Relaxed structures from a DFT study of a free-standing (101) film of 3 cation layers cut from tetragonal (P42/nmc) ZrO2; indexed on a 3.6 × 3.6 × 5.2 Å cell, with 4 × (O replaced by 2 F) on each face per 45 Å² cell

They can include metastable forms, forms that only their symmetry keeps from distorting, and reference structures, such as a clean host or a free molecule. Many lattices were held, and may come from another functional. Learned potentials proposed many of the starting structures, and made any amorphous part.

A film (16 F, 16 O and 12 Zr atoms), relaxed in r2SCAN+rVV10:
44
Lattice="7.1895 0 0 3.5947 6.3247 0 0 0 24" pbc="T T F"
F 5.401 1.657 6.976
F 1.787 1.912 7.235
F 3.212 4.113 7.346
F 7.573 4.117 7.359
F 7.279 0.248 8.147
F 3.507 0.258 8.147
F 5.4 3.74 8.575
Zr 5.391 1.5 8.842
Zr 1.797 1.496 9.061
Zr 3.585 4.734 9.091
Zr 7.199 4.751 9.101
F 8.98 3.62 9.393
O 7.095 2.225 9.71
O 3.688 2.258 9.667
O 8.986 5.937 9.763
O 5.391 5.844 9.85
O 3.593 4.448 11.152
O 7.185 4.449 11.153
O 1.818 1.668 11.383
O 5.365 1.615 11.551
Zr 3.594 2.537 11.969
Zr 7.176 2.492 11.968
Zr 5.39 5.689 12.037
Zr 8.997 5.735 12.037
O 7.214 0.286 12.456
O 3.569 0.236 12.618
O 5.387 3.779 12.855
O 8.989 3.776 12.855
O 7.185 2.289 14.241
O 3.592 2.378 14.158
O 5.299 5.973 14.336
O 9.074 6.006 14.292
F 7.192 4.605 14.614
Zr 3.591 0.404 14.947
Zr 5.399 3.487 14.915
Zr 8.973 3.472 14.904
Zr 7.187 0.399 15.158
F 3.584 4.489 15.415
F 1.877 1.644 15.861
F 5.302 1.653 15.862
F 8.607 4.117 16.644
F 5.764 4.117 16.658
F 7.193 6.319 16.774
F 7.176 0.238 17.024

A film (16 F, 16 O and 12 Zr atoms), relaxed in r2SCAN+rVV10:
44
Lattice="7.1895 0 0 3.5947 6.3247 0 0 0 24.2" pbc="T T F"
F 1.367 0.992 6.995
F 6.399 2.651 7.127
F 9.96 6.127 7.202
F 5.04 4.651 7.323
F 3.654 2.248 7.548
F 7.439 5.983 7.715
Zr 5.386 1.236 8.305
O 8.853 3.649 8.368
Zr 6.844 4.203 8.571
Zr 1.878 1.545 8.726
Zr 3.441 4.686 8.686
F 5.051 3.232 9.258
O 7.12 2.019 9.364
O 5.217 5.842 9.452
O 9.374 6.07 9.577
F 3.754 1.193 9.674
O 7.137 4.39 10.623
O 3.292 4.175 10.679
O 1.907 1.731 11.01
O 5.38 1.688 11.487
Zr 5.483 5.71 11.546
Zr 7.26 2.425 11.569
Zr 9.089 5.729 11.649
O 7.3 0.244 11.816
Zr 3.626 2.547 11.935
O 3.602 0.191 12.388
O 8.876 3.731 12.64
O 5.086 4.044 12.648
F 6.812 2.111 13.707
F 1.624 0.337 13.818
O 9.284 6.029 13.855
O 3.526 2.387 14.061
O 7.057 4.611 14.374
Zr 3.749 0.277 14.602
Zr 9.119 3.992 14.639
Zr 5.396 3.535 14.803
O 3.811 4.732 15.224
Zr 7.273 0.442 15.348
F 5.33 1.519 15.607
F 8.268 2.403 15.64
F 2.348 0.256 16.064
F 8.598 5.436 16.109
F 5.905 3.753 16.626
F 7.143 0.458 17.205
